Relaxed structures from a DFT study of these cases:
- MoO2Cl2 adsorbed on a full inhibitor layer of aniline (bound by aniline + OH* → C6H6N* + H2O; 4.2 per nm²), less one molecule per cell, on amorphous HfO2 with 6.7 OH per nm²
- the reaction [C6H6N]* + MoO2Cl2 → Cl* + [C6H6N]MoO2Cl at a full inhibitor layer of aniline (bound by aniline + OH* → C6H6N* + H2O; 4.2 per nm²), less one molecule per cell, on amorphous HfO2 with 6.7 OH per nm²
- the reaction O-H* + MoO2Cl2 → O-MoO2Cl* + HCl at a full inhibitor layer of aniline (bound by aniline + OH* → C6H6N* + H2O; 4.2 per nm²), less one molecule per cell, on amorphous HfO2 with 6.7 OH per nm²
- the reaction MoO2Cl2 → MoO2Cl* + Cl* at a full inhibitor layer of aniline (bound by aniline + OH* → C6H6N* + H2O; 4.2 per nm²) on amorphous HfO2 with 6.7 OH per nm²
- the reaction O-H* + MoO2Cl2 → O-MoO2Cl* + HCl at a full inhibitor layer of aniline (bound by aniline + OH* → C6H6N* + H2O; 4.2 per nm²) on amorphous HfO2 with 6.7 OH per nm²
- MoO2Cl2 adsorbed on a full inhibitor layer of aniline (bound by aniline + OH* → C6H6N* + H2O; 4.2 per nm²) on amorphous HfO2 with 6.7 OH per nm²
- the reaction [C6H6N]* + MoO2Cl2 → Cl* + [C6H6N]MoO2Cl at a full inhibitor layer of aniline (bound by aniline + OH* → C6H6N* + H2O; 4.2 per nm²) on amorphous HfO2 with 6.7 OH per nm²

They can include metastable forms and reference structures, such as a clean host or a free molecule. Learned potentials proposed many of the starting structures, and made any amorphous part.

A slab (C30Cl2H39Hf28MoN5O60), relaxed in r2SCAN+rVV10 with the first 49 atoms held:
165
Lattice="11.0452 0 0 -0.3012 10.8186 0 0 0 32.5" pbc="T T F"
H 3.936 6.808 6
O 4.147 7.473 6.655
H 0.503 1.544 7.021
H 2.618 3.776 7.005
O 1.034 0.885 7.479
O 1.971 3.436 7.627
H 6.892 8.544 7.691
O 1.544 9.102 7.869
O 9.528 8.735 8.066
Hf 3.057 7.979 8.209
H 4.377 10.627 8.22
O 2.018 6.307 8.3
O 4.565 9.685 8.312
O 6.901 8.257 8.61
Hf -0.088 9.996 8.559
O 10.165 4.413 8.75
Hf 2.333 1.742 8.914
O 4.261 1.958 8.916
Hf 1.026 4.792 8.981
H 6.879 6.044 8.958
O 9.872 0.572 9.287
O 6.962 5.309 9.578
O 7.571 2.533 9.751
Hf 8.725 8.243 9.782
O 1.72 0.124 9.932
Hf 5.617 9.168 10.042
O 1.548 3.061 10.13
Hf 8.717 4.309 10.109
O 3.958 7.954 10.117
Hf 5.618 2.347 10.356
O 9.403 6.454 10.389
O 10.53 9.066 10.431
O 5.564 0.263 10.567
Hf 8.797 1.012 10.78
O 7.66 9.826 10.836
O 0.983 5.385 10.872
O 5.046 4.194 10.951
O 6.887 7.56 10.973
O 9.74 2.813 11.216
Hf 6.206 5.764 11.69
O 1.466 8.172 11.661
Hf 0.733 10.249 11.7
Hf -0.152 6.857 11.828
Hf 0.517 3.438 11.92
O 7.726 4.499 11.956
O 4.279 2.079 12.061
O 6.846 1.814 12.203
Hf 3.387 7.977 12.179
O 5.192 9.052 12.168
O 9.973 0.175 12.247
O 1.01 1.495 12.331
O 4.163 6.13 12.362
Hf 5.166 0.297 12.647
O 10.268 5.046 12.584
O 2.798 10.164 12.571
Hf 4.029 3.932 12.786
O 9.421 8.093 12.781
Hf 7.38 8.72 12.758
O 2.071 4.118 13.186
O 6.732 6.918 13.476
O 6.677 10.482 13.53
Hf 7.439 3.18 13.584
O 5.758 4.356 13.608
O 0.43 9.91 13.703
Hf 10.764 1.076 13.963
O 0.449 6.78 13.984
O -0.031 3.16 14.148
O 8.836 1.757 14.21
O 3.059 8.081 14.311
O 4.445 0.141 14.551
Hf 10.173 5.153 14.574
Hf 10.13 8.648 14.73
O 3.809 2.839 14.807
O 8.241 4.74 14.775
O 7.953 8.803 14.824
Hf 2.231 10.162 14.757
O 1.603 1.181 15
O 6.521 1.999 15.027
Hf 1.857 3.323 15.126
Hf 7.907 0.207 15.18
H 5.493 5.031 15.192
Hf 7.421 6.695 15.37
Hf 1.943 6.956 15.444
O 9.618 10.567 15.368
O 9.446 6.873 15.517
O 2.888 5.121 15.735
O 0.91 8.682 15.833
Hf 4.858 1.563 15.949
O 5.679 5.537 16.024
O 0.384 4.796 16.133
O 6.494 0.199 16.699
N 3.133 10.641 16.809
O 9.739 2.359 17.049
H 3.969 10.071 16.954
O 1.411 2.788 17.131
N 6.711 7.738 17.051
H 5.733 7.556 17.237
H 0.477 10.769 17.286
N 2.93 7.222 17.448
H 3.638 7.955 17.402
H 1.49 1.874 17.493
Hf 4.127 5.199 17.479
H 6.278 10.504 17.526
H 7.262 2.665 17.58
H 9.294 8.198 17.633
N 4.586 2.91 17.724
Mo 10.683 3.624 17.675
H 0.299 6.769 17.765
Cl 8.976 5.215 17.905
C 2.797 0.016 18.06
H 3.663 2.698 18.112
C 7.205 8.515 18.068
C 1.403 0.146 18.151
C 8.578 8.7 18.275
H 6.37 5.938 18.413
C 6.875 2.616 18.593
C 2.151 7.471 18.628
C 0.801 7.122 18.662
C 5.509 2.755 18.828
N 5.486 5.809 18.906
H 5.259 8.958 18.854
C 6.323 9.126 18.985
Cl 2.475 4.594 19.136
H 4.629 0.092 19.178
C 3.549 0.171 19.228
O 10.849 3.332 19.325
C 0.814 0.512 19.361
H 10.792 0.685 19.391
C 9.027 9.394 19.387
H 8.802 2.299 19.464
H 10.091 9.442 19.56
C 7.749 2.437 19.657
C 2.748 7.924 19.799
H 3.805 8.152 19.812
H 7.832 6.425 19.94
H 10.111 6.817 19.87
C 0.097 7.143 19.857
C 5.051 2.749 20.148
C 6.784 9.841 20.079
H 3.999 2.893 20.344
C 5.752 5.999 20.265
C 8.149 9.972 20.294
C 2.944 0.465 20.438
C 1.573 0.669 20.51
C 7.056 6.31 20.686
H 6.077 10.286 20.77
C 7.291 2.436 20.967
H 3.75 5.645 20.967
C 0.706 7.58 21.027
C 2.029 7.991 20.984
C 5.935 2.603 21.206
H 8.522 10.513 21.155
H 3.56 0.573 21.323
C 4.764 5.878 21.253
H 1.103 0.952 21.443
H 7.988 2.322 21.788
H 2.529 8.33 21.884
C 7.364 6.473 22.025
H 0.151 7.599 21.957
H 5.557 2.641 22.221
H 8.384 6.708 22.309
C 5.078 6.051 22.593
C 6.377 6.341 22.997
H 4.291 5.948 23.332
H 6.613 6.471 24.046

A slab (C30Cl2H39Hf28MoN5O60), relaxed in r2SCAN+rVV10 with the first 49 atoms held:
165
Lattice="11.0452 0 0 -0.3012 10.8186 0 0 0 32.5" pbc="T T F"
H 3.936 6.808 6
O 4.147 7.473 6.655
H 0.503 1.544 7.021
H 2.618 3.776 7.005
O 1.034 0.885 7.479
O 1.971 3.436 7.627
H 6.892 8.544 7.691
O 1.544 9.102 7.869
O 9.528 8.735 8.066
Hf 3.057 7.979 8.209
H 4.377 10.627 8.22
O 2.018 6.307 8.3
O 4.565 9.685 8.312
O 6.901 8.257 8.61
Hf -0.088 9.996 8.559
O 10.165 4.413 8.75
Hf 2.333 1.742 8.914
O 4.261 1.958 8.916
Hf 1.026 4.792 8.981
H 6.879 6.044 8.958
O 9.872 0.572 9.287
O 6.962 5.309 9.578
O 7.571 2.533 9.751
Hf 8.725 8.243 9.782
O 1.72 0.124 9.932
Hf 5.617 9.168 10.042
O 1.548 3.061 10.13
Hf 8.717 4.309 10.109
O 3.958 7.954 10.117
Hf 5.618 2.347 10.356
O 9.403 6.454 10.389
O 10.53 9.066 10.431
O 5.564 0.263 10.567
Hf 8.797 1.012 10.78
O 7.66 9.826 10.836
O 0.983 5.385 10.872
O 5.046 4.194 10.951
O 6.887 7.56 10.973
O 9.74 2.813 11.216
Hf 6.206 5.764 11.69
O 1.466 8.172 11.661
Hf 0.733 10.249 11.7
Hf -0.152 6.857 11.828
Hf 0.517 3.438 11.92
O 7.726 4.499 11.956
O 4.279 2.079 12.061
O 6.846 1.814 12.203
Hf 3.387 7.977 12.179
O 5.192 9.052 12.168
O 9.981 0.191 12.255
O 1.017 1.506 12.347
O 4.171 6.127 12.348
Hf 5.163 0.299 12.641
O 10.292 5.038 12.638
O 2.796 10.173 12.566
Hf 7.375 8.717 12.741
Hf 4.04 3.94 12.777
O 9.403 8.1 12.767
O 2.081 4.128 13.169
O 6.703 6.93 13.454
O 6.694 10.482 13.508
Hf 7.448 3.179 13.585
O 5.763 4.353 13.617
O 0.437 9.902 13.71
Hf 10.79 1.077 13.986
O 0.401 6.849 13.958
O 0.014 3.161 14.218
O 8.862 1.781 14.259
O 3.017 8.058 14.277
O 4.457 0.08 14.554
Hf 10.192 5.102 14.645
O 3.834 2.766 14.737
O 8.209 4.785 14.723
Hf 10.141 8.604 14.713
O 7.953 8.783 14.823
Hf 2.234 10.114 14.759
O 1.63 1.171 15.027
O 6.517 1.959 15.004
Hf 1.933 3.335 15.087
H 5.582 5.023 15.136
Hf 7.917 0.183 15.158
Hf 7.441 6.705 15.33
O 9.629 10.558 15.354
Hf 1.91 6.891 15.468
O 3.123 5.115 15.616
O 9.45 6.836 15.565
Hf 4.854 1.505 15.927
O 0.921 8.651 15.854
O 0.718 5.147 15.985
O 5.778 5.496 15.997
O 6.5 0.129 16.67
O 9.696 3.75 16.719
N 3.164 10.625 16.829
H 3.927 7.869 17.028
H 3.968 10.01 16.967
O 1.328 2.941 17.064
N 6.849 7.633 17.139
H 7.066 2.87 17.227
H 9.392 8.462 17.192
Hf 4.21 5.207 17.347
H 0.893 0.326 17.369
N 3.187 7.246 17.368
H 1.421 2.079 17.545
H 6.309 10.443 17.495
N 4.424 2.927 17.639
H 5.997 7.288 17.565
Mo -0.075 4.181 17.799
C 8.75 8.922 17.929
C 7.413 8.524 18.018
C 2.899 0.064 18.093
H 3.527 2.708 18.074
H 0.781 8.261 18.073
C 1.554 0.432 18.227
C 6.781 2.676 18.257
H 6.572 5.54 18.304
C 5.438 2.7 18.635
Cl 10.224 6.183 18.555
C 2.758 7.722 18.677
N 5.688 5.52 18.811
H 10.358 9.984 18.783
H 8.795 2.425 18.897
C 1.452 8.132 18.909
C 9.311 9.755 18.876
Cl 2.286 4.808 19.001
C 6.661 9.07 19.081
C 7.764 2.466 19.207
O 10.713 3.263 19.186
H 5.623 8.785 19.177
H 4.412 10.52 19.18
C 3.373 10.816 19.254
C 1.046 0.802 19.474
H 0.011 1.096 19.555
H 4.625 7.302 19.612
H 8.069 6.054 19.789
C 3.62 7.651 19.766
C 8.576 10.238 19.949
C 5.112 2.549 19.98
C 7.235 9.89 20.038
C 6.014 5.576 20.166
C 1.005 8.352 20.207
H 4.077 2.629 20.281
H -0.032 8.614 20.373
C 3.144 0.317 20.491
C 1.836 0.768 20.609
C 7.437 2.316 20.55
C 7.33 5.862 20.557
H 9.338 0.054 20.695
C 6.106 2.36 20.931
H 4.043 5.135 20.91
H 6.624 10.265 20.851
C 3.192 7.916 21.057
C 5.068 5.351 21.176
H 8.218 2.189 21.29
C 1.864 8.236 21.289
H 3.776 0.24 21.368
H 1.428 1.049 21.571
C 7.697 5.895 21.891
H 3.896 7.824 21.875
H 5.833 2.288 21.977
H 8.727 6.11 22.152
H 1.503 8.408 22.296
C 5.438 5.395 22.513
C 6.752 5.656 22.885
H 4.685 5.214 23.272
H 7.032 5.683 23.931

A slab (C30H39Hf28N5O58), relaxed in r2SCAN+rVV10 with the first 49 atoms held:
160
Lattice="11.0452 0 0 -0.3012 10.8186 0 0 0 32.5" pbc="T T F"
H 3.936 6.808 6
O 4.147 7.473 6.655
H 0.503 1.544 7.021
H 2.618 3.776 7.005
O 1.034 0.885 7.479
O 1.971 3.436 7.627
H 6.892 8.544 7.691
O 1.544 9.102 7.869
O 9.528 8.735 8.066
Hf 3.057 7.979 8.209
H 4.377 10.627 8.22
O 2.018 6.307 8.3
O 4.565 9.685 8.312
O 6.901 8.257 8.61
Hf -0.088 9.996 8.559
O 10.165 4.413 8.75
Hf 2.333 1.742 8.914
O 4.261 1.958 8.916
Hf 1.026 4.792 8.981
H 6.879 6.044 8.958
O 9.872 0.572 9.287
O 6.962 5.309 9.578
O 7.571 2.533 9.751
Hf 8.725 8.243 9.782
O 1.72 0.124 9.932
Hf 5.617 9.168 10.042
O 1.548 3.061 10.13
Hf 8.717 4.309 10.109
O 3.958 7.954 10.117
Hf 5.618 2.347 10.356
O 9.403 6.454 10.389
O 10.53 9.066 10.431
O 5.564 0.263 10.567
Hf 8.797 1.012 10.78
O 7.66 9.826 10.836
O 0.983 5.385 10.872
O 5.046 4.194 10.951
O 6.887 7.56 10.973
O 9.74 2.813 11.216
Hf 6.206 5.764 11.69
O 1.466 8.172 11.661
Hf 0.733 10.249 11.7
Hf -0.152 6.857 11.828
Hf 0.517 3.438 11.92
O 7.726 4.499 11.956
O 4.279 2.079 12.061
O 6.846 1.814 12.203
Hf 3.387 7.977 12.179
O 5.192 9.052 12.168
O 9.962 0.187 12.263
O 1.003 1.493 12.349
O 4.178 6.126 12.35
Hf 5.152 0.294 12.647
O 10.275 5.036 12.58
O 2.79 10.182 12.555
Hf 4.046 3.956 12.814
O 9.398 8.109 12.788
Hf 7.377 8.697 12.755
O 2.074 4.038 13.156
O 6.746 6.891 13.475
O 6.696 10.462 13.51
Hf 7.475 3.154 13.569
O 5.805 4.34 13.613
O 0.434 9.918 13.724
O 0.368 6.871 13.909
Hf 10.774 1.071 13.985
O -0.055 3.151 14.185
O 8.848 1.753 14.3
O 2.995 8.1 14.266
O 4.451 0.033 14.565
Hf 10.229 5.145 14.56
Hf 10.143 8.615 14.748
O 3.87 2.826 14.812
O 8.283 4.697 14.826
Hf 2.221 10.07 14.779
O 6.489 1.906 14.949
O 7.934 8.755 14.869
H 5.688 4.969 15.006
O 1.574 1.234 15.082
Hf 1.872 3.34 15.098
Hf 7.899 0.154 15.173
O 3.228 5.261 15.215
Hf 7.471 6.661 15.372
Hf 1.883 6.802 15.38
O 9.617 10.542 15.378
O 9.481 6.824 15.596
O 0.753 5.016 15.782
O 0.941 8.636 15.842
Hf 4.851 1.488 15.912
O 5.81 5.393 15.928
H 7.536 3.407 16.65
O 6.518 0.152 16.715
N 3.102 10.681 16.863
Hf 4.151 4.847 17.012
O 2.539 3.456 17.149
H 3.864 10.039 17.095
H 0.833 0.537 17.227
N 6.873 7.478 17.222
N 2.729 6.67 17.439
H 5.922 7.241 17.486
H 3.479 7.359 17.533
H 9.427 8.215 17.522
H 6.296 10.424 17.517
N 5.122 2.862 17.695
C 7.548 3.256 17.719
H 2.208 2.857 17.833
H 9.647 3.651 17.879
H 0.443 5.404 17.99
C 2.797 0.289 18.065
C 1.452 0.681 18.103
C 7.364 8.4 18.116
C 8.723 8.754 18.147
H 4.431 2.565 18.388
C 6.361 2.959 18.393
C 8.738 3.404 18.422
C 1.865 6.912 18.544
N 5.078 5.629 18.738
H 6.077 5.807 18.694
C 0.691 6.171 18.711
C 9.196 9.696 19.046
H 5.472 8.707 19.108
C 6.513 9.023 19.059
H 10.257 9.908 19.058
H 4.597 0.12 19.238
C 3.553 0.424 19.243
C 0.912 1.246 19.256
H 10.914 1.543 19.252
H 3.088 8.476 19.364
C 2.174 7.901 19.479
H 2.811 4.506 19.582
C 6.401 2.802 19.782
C 8.77 3.259 19.806
C -0.144 6.425 19.792
H 9.983 5.857 19.893
C 8.342 10.33 19.943
C 6.999 9.971 19.953
C 4.657 5.534 20.052
H 5.48 2.612 20.323
C 3 0.965 20.396
C 1.677 1.398 20.406
H 9.696 3.395 20.353
C 3.441 4.906 20.373
C 7.592 2.956 20.477
H 9.018 0.256 20.633
C 1.342 8.143 20.561
C 0.174 7.406 20.724
H 6.32 10.431 20.664
H 6.382 6.506 20.89
C 5.431 6.032 21.114
H 3.61 1.064 21.287
H 1.25 1.835 21.3
H 1.61 8.913 21.275
H 7.59 2.856 21.557
H 10.554 7.607 21.554
C 3.002 4.817 21.684
H 2.046 4.349 21.891
C 4.992 5.926 22.424
C 3.771 5.326 22.724
H 5.61 6.321 23.223
H 3.428 5.258 23.748

A slab (C30H39Hf28N5O58), relaxed in r2SCAN+rVV10 with the first 49 atoms held:
160
Lattice="11.0452 0 0 -0.3012 10.8186 0 0 0 32.5" pbc="T T F"
H 3.936 6.808 6
O 4.147 7.473 6.655
H 0.503 1.544 7.021
H 2.618 3.776 7.005
O 1.034 0.885 7.479
O 1.971 3.436 7.627
H 6.892 8.544 7.691
O 1.544 9.102 7.869
O 9.528 8.735 8.066
Hf 3.057 7.979 8.209
H 4.377 10.627 8.22
O 2.018 6.307 8.3
O 4.565 9.685 8.312
O 6.901 8.257 8.61
Hf -0.088 9.996 8.559
O 10.165 4.413 8.75
Hf 2.333 1.742 8.914
O 4.261 1.958 8.916
Hf 1.026 4.792 8.981
H 6.879 6.044 8.958
O 9.872 0.572 9.287
O 6.962 5.309 9.578
O 7.571 2.533 9.751
Hf 8.725 8.243 9.782
O 1.72 0.124 9.932
Hf 5.617 9.168 10.042
O 1.548 3.061 10.13
Hf 8.717 4.309 10.109
O 3.958 7.954 10.117
Hf 5.618 2.347 10.356
O 9.403 6.454 10.389
O 10.53 9.066 10.431
O 5.564 0.263 10.567
Hf 8.797 1.012 10.78
O 7.66 9.826 10.836
O 0.983 5.385 10.872
O 5.046 4.194 10.951
O 6.887 7.56 10.973
O 9.74 2.813 11.216
Hf 6.206 5.764 11.69
O 1.466 8.172 11.661
Hf 0.733 10.249 11.7
Hf -0.152 6.857 11.828
Hf 0.517 3.438 11.92
O 7.726 4.499 11.956
O 4.279 2.079 12.061
O 6.846 1.814 12.203
Hf 3.387 7.977 12.179
O 5.192 9.052 12.168
O 9.962 0.187 12.263
O 1.003 1.493 12.349
O 4.178 6.127 12.35
Hf 5.152 0.294 12.648
O 10.276 5.036 12.581
O 2.79 10.182 12.554
Hf 4.046 3.955 12.815
O 9.398 8.109 12.789
Hf 7.378 8.698 12.755
O 2.074 4.038 13.155
O 6.746 6.892 13.475
O 6.696 10.462 13.511
Hf 7.474 3.154 13.569
O 5.805 4.341 13.611
O 0.434 9.918 13.724
O 0.367 6.871 13.909
Hf 10.774 1.071 13.985
O -0.055 3.152 14.186
O 8.848 1.754 14.302
O 2.995 8.1 14.265
O 4.451 0.032 14.566
Hf 10.228 5.146 14.56
Hf 10.143 8.615 14.748
O 3.87 2.827 14.81
O 8.283 4.698 14.824
Hf 2.22 10.071 14.78
O 6.488 1.907 14.947
O 7.934 8.755 14.87
H 5.688 4.971 15.005
O 1.575 1.234 15.082
Hf 1.872 3.343 15.099
Hf 7.899 0.154 15.173
O 3.225 5.258 15.213
Hf 7.471 6.664 15.372
Hf 1.884 6.802 15.379
O 9.618 10.542 15.379
O 9.481 6.825 15.598
O 0.752 5.017 15.784
O 0.941 8.637 15.842
Hf 4.851 1.488 15.912
O 5.81 5.394 15.926
H 7.532 3.421 16.639
O 6.52 0.157 16.717
N 3.1 10.682 16.866
Hf 4.153 4.848 17.013
H 3.862 10.041 17.102
H 0.826 0.52 17.224
O 2.542 3.457 17.15
N 6.866 7.48 17.221
N 2.734 6.673 17.435
H 5.918 7.238 17.486
H 3.485 7.362 17.525
H 9.418 8.215 17.525
H 6.297 10.428 17.519
N 5.126 2.864 17.693
C 7.551 3.265 17.707
H 2.207 2.862 17.836
H 9.65 3.665 17.857
H 0.447 5.412 17.996
C 2.792 0.297 18.063
C 1.445 0.68 18.097
C 7.355 8.402 18.115
C 8.715 8.756 18.149
H 4.438 2.568 18.388
C 6.368 2.962 18.386
C 8.744 3.415 18.404
C 1.87 6.924 18.537
N 5.08 5.627 18.736
H 6.081 5.791 18.683
C 0.696 6.185 18.712
C 9.186 9.697 19.047
H 5.462 8.71 19.104
C 6.503 9.025 19.057
H 10.248 9.909 19.061
H 4.592 0.147 19.24
C 3.547 0.449 19.24
C 0.901 1.255 19.243
H 10.901 1.545 19.236
H 3.089 8.5 19.338
C 2.177 7.925 19.461
H 2.815 4.53 19.618
C 6.417 2.799 19.773
C 8.785 3.264 19.786
C -0.137 6.446 19.792
H 9.991 5.877 19.901
C 8.332 10.331 19.944
C 6.988 9.972 19.953
C 4.675 5.545 20.057
H 5.5 2.602 20.319
H 9.714 3.399 20.328
C 2.991 1.002 20.386
C 1.666 1.43 20.39
C 3.458 4.929 20.398
C 7.611 2.953 20.463
C 1.346 8.175 20.542
H 9.008 0.256 20.636
C 0.181 7.435 20.716
H 6.309 10.43 20.664
H 6.42 6.508 20.864
C 5.47 6.04 21.105
H 1.611 8.955 21.246
H 3.6 1.115 21.276
H 1.237 1.877 21.278
H 7.617 2.846 21.542
H 10.567 7.639 21.55
C 3.04 4.847 21.717
H 2.084 4.387 21.94
C 5.054 5.938 22.423
C 3.833 5.348 22.743
H 5.689 6.327 23.21
H 3.508 5.281 23.774

A slab (C30Cl2H39Hf28MoN5O60), relaxed in r2SCAN+rVV10 with the first 49 atoms held:
165
Lattice="11.0452 0 0 -0.3012 10.8186 0 0 0 32.5" pbc="T T F"
H 3.936 6.808 6
O 4.147 7.473 6.655
H 0.503 1.544 7.021
H 2.618 3.776 7.005
O 1.034 0.885 7.479
O 1.971 3.436 7.627
H 6.892 8.544 7.691
O 1.544 9.102 7.869
O 9.528 8.735 8.066
Hf 3.057 7.979 8.209
H 4.377 10.627 8.22
O 2.018 6.307 8.3
O 4.565 9.685 8.312
O 6.901 8.257 8.61
Hf -0.088 9.996 8.559
O 10.165 4.413 8.75
Hf 2.333 1.742 8.914
O 4.261 1.958 8.916
Hf 1.026 4.792 8.981
H 6.879 6.044 8.958
O 9.872 0.572 9.287
O 6.962 5.309 9.578
O 7.571 2.533 9.751
Hf 8.725 8.243 9.782
O 1.72 0.124 9.932
Hf 5.617 9.168 10.042
O 1.548 3.061 10.13
Hf 8.717 4.309 10.109
O 3.958 7.954 10.117
Hf 5.618 2.347 10.356
O 9.403 6.454 10.389
O 10.53 9.066 10.431
O 5.564 0.263 10.567
Hf 8.797 1.012 10.78
O 7.66 9.826 10.836
O 0.983 5.385 10.872
O 5.046 4.194 10.951
O 6.887 7.56 10.973
O 9.74 2.813 11.216
Hf 6.206 5.764 11.69
O 1.466 8.172 11.661
Hf 0.733 10.249 11.7
Hf -0.152 6.857 11.828
Hf 0.517 3.438 11.92
O 7.726 4.499 11.956
O 4.279 2.079 12.061
O 6.846 1.814 12.203
Hf 3.387 7.977 12.179
O 5.192 9.052 12.168
O 9.97 0.2 12.262
O 1.016 1.502 12.364
O 4.183 6.145 12.351
O 10.266 5.038 12.582
O 2.776 10.17 12.574
Hf 5.173 0.315 12.652
Hf 4.025 3.951 12.778
O 9.405 8.126 12.796
Hf 7.377 8.667 12.771
O 2.051 4.129 13.159
O 6.814 6.853 13.521
O 6.717 10.459 13.485
Hf 7.406 3.2 13.583
O 5.763 4.391 13.594
O 0.42 9.92 13.726
O 0.405 6.838 13.91
Hf 10.753 1.079 13.988
O -0.052 3.149 14.173
O 8.819 1.803 14.306
O 2.997 8.061 14.288
O 4.459 0.037 14.55
O 3.817 2.797 14.58
Hf 10.225 5.138 14.563
Hf 10.134 8.645 14.741
O 8.255 4.749 14.82
Hf 2.223 10.067 14.758
O 6.403 1.908 14.903
O 7.888 8.741 14.898
Hf 7.835 0.221 15.143
O 1.549 1.207 15.096
Hf 1.877 3.332 15.064
H 5.47 5.305 15.095
O 3.188 5.167 15.431
Hf 1.876 6.798 15.412
O 9.554 10.556 15.361
Hf 7.495 6.678 15.469
O 9.515 6.854 15.533
O 0.739 4.969 15.827
O 0.926 8.616 15.846
Hf 4.697 1.583 15.875
O 5.686 5.672 15.992
H 7.899 2.692 16.465
O 6.428 0.044 16.693
H 4.021 10.044 16.81
N 3.175 10.614 16.776
O 2.914 3.018 16.947
Hf 4.082 4.887 17.229
H 6.312 8.914 17.208
H 9.726 7.839 17.433
N 7.032 8.221 17.444
H 6.725 0.444 17.523
C 7.911 2.62 17.542
N 2.756 6.754 17.509
H 1.093 0.695 17.606
H 10.048 2.563 17.636
N 5.452 2.782 17.594
H 3.447 7.505 17.573
H 2.556 2.607 17.752
H 0.321 5.691 17.899
Cl 8.234 5.658 17.89
C 3.087 0.061 18.097
C 9.395 8.58 18.145
C 9.127 2.603 18.212
C 6.7 2.709 18.246
C 8.035 8.907 18.232
H 4.759 2.647 18.335
C 1.831 0.6 18.397
O 5.366 6.049 18.464
C 1.958 6.848 18.69
C 0.708 6.232 18.755
H 0.306 8.869 18.933
H 4.653 10.241 18.92
C 10.305 9.123 19.031
Mo 6.534 7.143 19.142
C 3.697 10.695 19.143
C 7.645 9.86 19.204
N 3.741 4.298 19.315
H 6.618 10.188 19.268
C 6.761 2.724 19.65
C 9.173 2.707 19.594
H 1.128 3.792 19.647
H 4.711 4.422 19.597
C 1.543 0.977 19.702
C 2.425 7.539 19.81
H 3.393 8.022 19.775
H 0.574 1.405 19.914
C -0.04 6.295 19.924
O 5.538 8.307 19.85
H 10.043 5.8 19.951
H 10.119 2.749 20.114
C 9.877 9.935 20.073
C 8.551 10.328 20.138
H 5.838 2.733 20.223
C 7.981 2.762 20.307
C 3.688 0.23 20.447
C 3.053 4.191 20.504
C 1.683 3.9 20.57
C 2.457 0.803 20.734
H 10.584 10.259 20.824
H 8.509 0.179 20.914
Cl 7.598 6.384 21.029
C 0.43 6.972 21.038
C 1.67 7.598 20.973
H 4.415 0.059 21.234
H 7.998 2.831 21.389
H 2.217 1.13 21.738
C 3.742 4.331 21.73
H 4.801 4.576 21.709
H -0.026 3.571 21.814
C 1.042 3.765 21.79
H 2.061 8.134 21.83
H -0.161 7.008 21.945
C 3.098 4.179 22.945
C 1.735 3.895 22.988
H 1.222 3.79 23.936
H 3.659 4.295 23.864
